Relaxed structures: P-6m2 MoP(0001) on R3m GeTe(11-20)

11 cells of MoP(0001) on 4 of GeTe(11-20), with [41-50] along [1-10-1]; the film is strained by +3.3% and +1.1% in the plane and −1.2% along its normal. The learned potential PET-MAD placed the film on the substrate, for up to three pairs of terminations. DFT then relaxed up to 6 Å on each side of the interface, with the rest of the substrate held and the rest of the film rigid, and the same atoms of each slab alone.

The interface (44 Ge, 44 Mo, 44 P and 44 Te atoms), relaxed in r2SCAN+rVV10:
176
Lattice="8.639 0 0 0.562 12.0039 0 0 0 48" pbc="T T F"
Te 4.105 2.761 6.99
Te 8.424 2.761 6.99
Te 4.386 8.762 6.99
Te 8.705 8.762 6.99
Ge 4.02 0.068 7.259
Ge 8.339 0.068 7.259
Ge 4.301 6.07 7.259
Ge 8.62 6.07 7.259
Ge 2.08 2.937 8.87
Ge 6.399 2.937 8.87
Ge 2.361 8.939 8.87
Ge 6.68 8.939 8.87
Te 2.084 5.783 9.063
Te 6.403 5.783 9.063
Te 2.365 11.785 9.063
Te 6.684 11.785 9.063
Ge 4.233 0.078 11.335
Ge 8.552 0.078 11.335
Te 4.142 2.795 11.256
Te 8.461 2.795 11.256
Ge 4.514 6.08 11.335
Ge 8.833 6.08 11.335
Te 4.423 8.796 11.256
Te 8.742 8.796 11.256
Ge 2.281 2.988 13.32
Ge 6.601 2.988 13.32
Te 2.133 5.795 13.32
Te 6.453 5.795 13.32
Ge 2.562 8.99 13.32
Ge 6.882 8.99 13.32
Te 2.414 11.797 13.32
Te 6.734 11.797 13.32
Te 4.152 2.794 15.408
Te 8.472 2.794 15.408
Ge 4.582 5.989 15.408
Ge 8.901 5.989 15.408
Te 4.433 8.796 15.408
Te 8.753 8.796 15.408
Ge 4.863 11.991 15.408
Ge 9.182 11.991 15.408
Ge 2.281 2.988 17.497
Ge 6.601 2.988 17.497
Te 2.133 5.795 17.497
Te 6.453 5.795 17.497
Ge 2.562 8.99 17.497
Ge 6.882 8.99 17.497
Te 2.414 11.797 17.497
Te 6.734 11.797 17.497
Te 4.152 2.794 19.585
Te 8.472 2.794 19.585
Ge 4.582 5.989 19.585
Ge 8.901 5.989 19.585
Te 4.433 8.796 19.585
Te 8.753 8.796 19.585
Ge 4.863 11.991 19.585
Ge 9.182 11.991 19.585
Ge 2.281 2.988 21.673
Ge 6.601 2.988 21.673
Te 2.133 5.795 21.673
Te 6.453 5.795 21.673
Ge 2.562 8.99 21.673
Ge 6.882 8.99 21.673
Te 2.414 11.797 21.673
Te 6.734 11.797 21.673
Ge 4.81 11.948 23.698
Te 4.264 2.741 23.808
Ge 8.856 5.94 23.776
Te 4.404 8.745 23.799
Te 8.766 8.764 23.782
Te 8.436 2.749 23.87
Ge 4.56 5.918 23.857
Ge 8.958 11.913 23.888
Ge 2.172 2.881 25.697
Ge 2.468 8.914 25.741
Ge 6.723 9.026 25.716
Ge 6.461 2.915 25.845
Te 2.201 5.714 25.779
Te 2.358 11.684 25.824
Te 6.706 11.754 25.754
Te 6.38 5.689 26.023
Te 4.307 8.809 28.035
Te 3.871 1.953 28.08
Te 0.516 3.125 28.172
Te 8.083 9.23 28.203
Ge 6.844 0.721 28.409
Ge 5.075 5.393 28.403
Ge 1.768 6.393 28.386
Ge 1.962 11.61 28.471
Mo 1.948 1.536 30.013
Mo 3.753 6.931 29.988
Mo 8.631 11.22 30.018
Mo 4.979 0.44 30.105
Mo 7.404 2.561 30.116
Mo 4.482 3.641 30.089
Mo 6.892 5.721 30.142
Mo 0.689 7.877 30.121
Mo 6.138 9.051 30.089
Mo 3.227 10.132 30.096
Mo 1.163 4.766 30.163
P 5.635 7.235 31.546
P 1.887 11.641 31.543
P 6.859 0.713 31.596
P 3.788 1.839 31.635
P 0.666 2.871 31.628
P 6.249 4.003 31.619
P 3.14 5.072 31.553
P 2.528 8.366 31.573
P 8.067 9.426 31.603
P 5.017 10.579 31.551
P 8.693 6.194 31.675
Mo 3.768 6.885 33.146
Mo 5.007 0.348 33.191
Mo 1.916 1.434 33.17
Mo 7.458 2.52 33.194
Mo 4.376 3.651 33.186
Mo 1.303 4.705 33.202
Mo 6.837 5.817 33.197
Mo 0.677 8.005 33.192
Mo 6.202 9.074 33.171
Mo 3.122 10.184 33.167
Mo 8.672 11.271 33.159
P 6.872 0.707 34.748
P 0.694 2.894 34.749
P 5.601 7.271 34.749
P 2.534 8.36 34.736
P 8.06 9.449 34.739
P 4.972 10.533 34.734
P 1.885 11.624 34.739
P 3.78 1.81 34.752
P 6.24 3.987 34.76
P 3.15 5.092 34.753
P 8.703 6.172 34.755
Mo 5.013 0.349 36.306
Mo 1.923 1.44 36.306
Mo 7.471 2.532 36.306
Mo 4.381 3.623 36.306
Mo 1.29 4.714 36.306
Mo 6.839 5.806 36.306
Mo 3.749 6.897 36.306
Mo 0.658 7.988 36.306
Mo 6.207 9.079 36.306
Mo 3.117 10.171 36.306
Mo 8.665 11.262 36.306
P 6.87 0.717 37.878
P 3.779 1.808 37.878
P 0.689 2.9 37.878
P 6.238 3.991 37.878
P 3.147 5.082 37.878
P 8.696 6.173 37.878
P 5.605 7.265 37.878
P 2.515 8.356 37.878
P 8.064 9.447 37.878
P 4.973 10.538 37.878
P 1.883 11.63 37.878
Mo 5.012 0.345 39.455
Mo 1.922 1.437 39.455
Mo 7.471 2.528 39.455
Mo 4.38 3.619 39.455
Mo 1.29 4.71 39.455
Mo 6.839 5.802 39.455
Mo 3.748 6.893 39.455
Mo 0.658 7.984 39.455
Mo 6.206 9.075 39.455
Mo 3.116 10.167 39.455
Mo 8.665 11.258 39.455
P 6.871 0.71 40.998
P 3.781 1.802 40.998
P 0.691 2.893 40.998
P 6.239 3.984 40.998
P 3.149 5.075 40.998
P 8.697 6.167 40.998
P 5.607 7.258 40.998
P 2.517 8.349 40.998
P 8.065 9.441 40.998
P 4.975 10.532 40.998
P 1.885 11.623 40.998

The strained slab of P-6m2 MoP(0001) alone (44 Mo and 44 P atoms), relaxed in r2SCAN+rVV10:
88
Lattice="8.639 0 0 0.562 12.0039 0 0 0 24" pbc="T T F"
Mo 5.011 0.33 6.601
Mo 1.921 1.421 6.601
Mo 7.469 2.513 6.601
Mo 4.379 3.604 6.601
Mo 1.288 4.695 6.601
Mo 6.837 5.787 6.601
Mo 3.747 6.878 6.601
Mo 0.656 7.969 6.601
Mo 6.205 9.06 6.601
Mo 3.115 10.152 6.601
Mo 8.663 11.243 6.601
P 6.88 0.701 7.968
P 3.789 1.792 7.968
P 0.699 2.883 7.968
P 6.248 3.975 7.968
P 3.157 5.066 7.968
P 8.706 6.157 7.968
P 5.615 7.248 7.968
P 2.525 8.34 7.968
P 8.074 9.431 7.968
P 4.983 10.522 7.968
P 1.893 11.614 7.968
Mo 5.018 0.33 9.626
Mo 1.927 1.421 9.626
Mo 7.476 2.513 9.626
Mo 4.386 3.604 9.626
Mo 1.295 4.695 9.626
Mo 6.844 5.786 9.626
Mo 3.753 6.878 9.626
Mo 0.663 7.969 9.626
Mo 6.212 9.06 9.626
Mo 3.121 10.151 9.626
Mo 8.67 11.243 9.626
P 6.873 0.695 11.174
P 3.783 1.786 11.174
P 0.692 2.877 11.174
P 6.241 3.969 11.174
P 3.151 5.06 11.174
P 8.699 6.151 11.174
P 5.609 7.242 11.174
P 2.518 8.334 11.174
P 8.067 9.425 11.174
P 4.977 10.516 11.174
P 1.886 11.607 11.174
Mo 5.015 0.328 12.75
Mo 1.925 1.42 12.75
Mo 7.474 2.511 12.75
Mo 4.383 3.602 12.75
Mo 1.293 4.693 12.75
Mo 6.842 5.785 12.75
Mo 3.751 6.876 12.75
Mo 0.661 7.967 12.75
Mo 6.21 9.059 12.75
Mo 3.119 10.15 12.75
Mo 8.668 11.241 12.75
P 6.872 0.696 14.322
P 3.782 1.787 14.322
P 0.691 2.879 14.322
P 6.24 3.97 14.322
P 3.15 5.061 14.322
P 8.698 6.153 14.322
P 5.608 7.244 14.322
P 2.518 8.335 14.322
P 8.066 9.426 14.322
P 4.976 10.518 14.322
P 1.885 11.609 14.322
Mo 5.015 0.324 15.899
Mo 1.924 1.416 15.899
Mo 7.473 2.507 15.899
Mo 4.383 3.598 15.899
Mo 1.292 4.689 15.899
Mo 6.841 5.781 15.899
Mo 3.751 6.872 15.899
Mo 0.66 7.963 15.899
Mo 6.209 9.055 15.899
Mo 3.119 10.146 15.899
Mo 8.667 11.237 15.899
P 6.874 0.69 17.442
P 3.784 1.781 17.442
P 0.693 2.872 17.442
P 6.242 3.963 17.442
P 3.151 5.055 17.442
P 8.7 6.146 17.442
P 5.61 7.237 17.442
P 2.519 8.328 17.442
P 8.068 9.42 17.442
P 4.978 10.511 17.442
P 1.887 11.602 17.442
